Crystal record: La2AuAl7 (P4mm)

This crystal was derived from La2AgAl7 (P4mm; itself a constructed crystal) by replacing Ag by Au.

Method
Structure relaxed by r2SCAN in our DFT code. Relaxed separately: the hybrid HSE06 (our DFT code) and PBEsol (our DFT code).

Computing times, on virtual CPUs of a shared AMD EPYC server
Method | k-points | One run
r2SCAN (our DFT code) | 7×7×3 | 34 s on 1 CPU
PBEsol (our DFT code) | 7×7×3 | 25 s on 1 CPU
r2SCAN+rVV10 (VASP) | 7×7×3 | not given
HISS (our DFT code) | 7×7×3 | 74 s on 4 CPUs
HSE06 (our DFT code) | 7×7×3 | 67 s on 4 CPUs
One run is the wall time to compute the 10-atom cell from scratch, at fixed geometry with those k-points, plus any analysis of its bands, orbitals and charges, which differs between methods.

The resistivity is only the part that phonons cause in a perfect, ordered crystal, by the Boltzmann equation with harmonic phonons and no thermal expansion. In tests, half of 74 compounds measured 1.1 to 2 times r2SCAN's value, or 1.2 to 2.1 times PBEsol's, in part from their defects. A quarter measured more, carbides often several times as much, and a few about a third less than was computed. Spin-orbit coupling is left out, and can matter with Au: in tests with Ta, W, Re, Ir and Pt, leaving it out put the resistivity 4 to 36% low. The mean over directions is the inverse of the mean conductivity, and is near a polycrystal's value. HSE06 tends to make a metal's bands too wide and its moments too large, so a GGA is often nearer to measurement.

Properties
Property | r2SCAN | HSE06 | PBEsol
Formation energy (eV/atom) | −0.560 | −0.579 | −0.507
Volume per atom (Å³) | 21.02 | 20.98 | 20.60
Resistivity from phonons at 300 K (mean over directions), in μΩ cm | 40.5 | n/a | 40.1
Bulk modulus (GPa) | n/a | 82 | 83

It has no band gap in r2SCAN. It has none in HISS or HSE06 either.

Stability
At 0 K, r2SCAN finds no imaginary vibration in a supercell of 180 atoms.

Structure
The crystal is tetragonal (P4mm). Its primitive cell in POSCAR format:
La2AuAl7
1.0
4.3705 0 0
0 4.3705 0
0 0 11.007
Al Au La
7 1 2
Direct
0 0 0.3972
0.5 0.5 0.12
0.5 0.5 0.8882
0.5 0 0.2553
0 0.5 0.2553
0.5 0 0.7477
0 0.5 0.7477
0 0 0.6246
0 0 0.0003
0.5 0.5 0.4958